Relaxed structures from a DFT study of the aqueous cleavage of the Ga-P bond of Ga(OH)2(H2O)-PH2 (a cluster model of GaP) by HBr; 3 further explicit waters, its parts already together

They can include metastable forms and fragments. Learned potentials proposed many of the starting structures.

The reactants' complex (1 Br, 1 Ga, 13 H, 6 O and 1 P atoms, singlet), relaxed in B3LYP-D4 in a continuum of water:
22
pbc="F F F"
O -1.489 0.436 -0.359
Ga -0.384 -1.209 -0.606
O -0.988 -2.189 0.839
O 1.293 -0.544 0.155
P -0.177 -1.749 -2.848
Br 0.044 3.303 -0.46
O 0.717 1.202 2.082
O -1.865 0.046 2.24
O 2.344 1.165 -1.533
H -1.019 1.302 -0.501
H -1.624 -2.873 0.581
H 1.144 0.032 0.963
H 1.774 0.051 -0.505
H 0.347 -3.043 -2.575
H -1.524 -2.197 -2.942
H 1.713 1.899 -1.347
H 0.579 1.978 1.491
H 1.385 1.478 2.728
H -1.636 -0.881 1.995
H -0.997 0.454 2.444
H 2.149 0.897 -2.446
H -1.787 0.442 0.603

The products' complex (1 Br, 1 Ga, 13 H, 6 O and 1 P atoms, singlet), relaxed in B3LYP-D4 in a continuum of water:
22
pbc="F F F"
O 0.519 2.113 -1.514
Ga 0.829 1.335 0.123
O -0.635 1.433 1.241
O 1.072 -0.516 -0.426
P 1.867 -1.983 2.43
Br 2.848 1.96 1.176
O -1.074 -1.322 -1.501
O -2.537 -0.393 0.602
O -1.141 0.812 -3.204
H 0.321 3.059 -1.443
H -0.398 1.323 2.174
H 0.214 -0.907 -0.876
H 1.301 -1.107 0.332
H 1.357 -1.278 3.549
H 3.217 -1.995 2.861
H -3.349 0.088 0.383
H -1.713 -1.043 -0.795
H -1.169 -0.633 -2.207
H 1.543 -3.279 2.905
H -1.88 0.306 0.863
H -0.674 0.692 -4.044
H -0.519 1.333 -2.629

An intermediate (1 Br, 1 Ga, 13 H, 6 O and 1 P atoms, singlet), relaxed in B3LYP-D4 in a continuum of water:
22
pbc="F F F"
O -0.715 1.299 -0.599
Ga -1.217 -0.455 -1.057
O -0.181 -1.459 0.272
O -0.578 -0.662 2.724
P -0.769 -1.133 -3.244
Br -3.464 -0.814 -0.297
O -1.111 1.884 1.998
O 2.372 -1.128 -0.19
O 1.984 1.501 -0.701
H -1.116 1.952 -1.194
H 0.816 -1.394 0.103
H -1.373 -1.052 3.116
H -0.802 0.295 2.564
H 0.634 -1.21 -3.02
H -0.999 -2.508 -2.965
H 2.337 -0.158 -0.406
H -0.42 2.506 2.269
H -0.964 1.734 1.025
H 2.647 -1.565 -1.011
H -0.338 -1.186 1.236
H 2.267 2.066 0.033
H 0.991 1.489 -0.655

An intermediate (1 Br, 1 Ga, 13 H, 6 O and 1 P atoms, singlet), relaxed in B3LYP-D4 in a continuum of water:
22
pbc="F F F"
O -0.578 0.503 1.466
Ga -1.175 0.568 -0.299
O -0.192 -0.081 -1.744
O -2.061 -1.305 -0.062
P 0.069 2.909 -0.358
Br -3.272 1.636 -0.783
O -0.182 -3.018 0.58
O 1.784 -1.566 -0.574
O 2.102 0.177 1.576
H -0.981 -0.232 1.954
H 0.178 0.625 -2.293
H -2.533 -1.619 -0.85
H -1.378 -2.018 0.162
H 0.039 3.657 -1.553
H 1.449 2.976 -0.07
H -0.414 3.881 0.543
H -0.248 -3.889 0.159
H 0.609 -2.577 0.161
H 2.032 -0.971 0.172
H 1.129 -1.027 -1.086
H 1.12 0.346 1.571
H 2.502 1.024 1.33
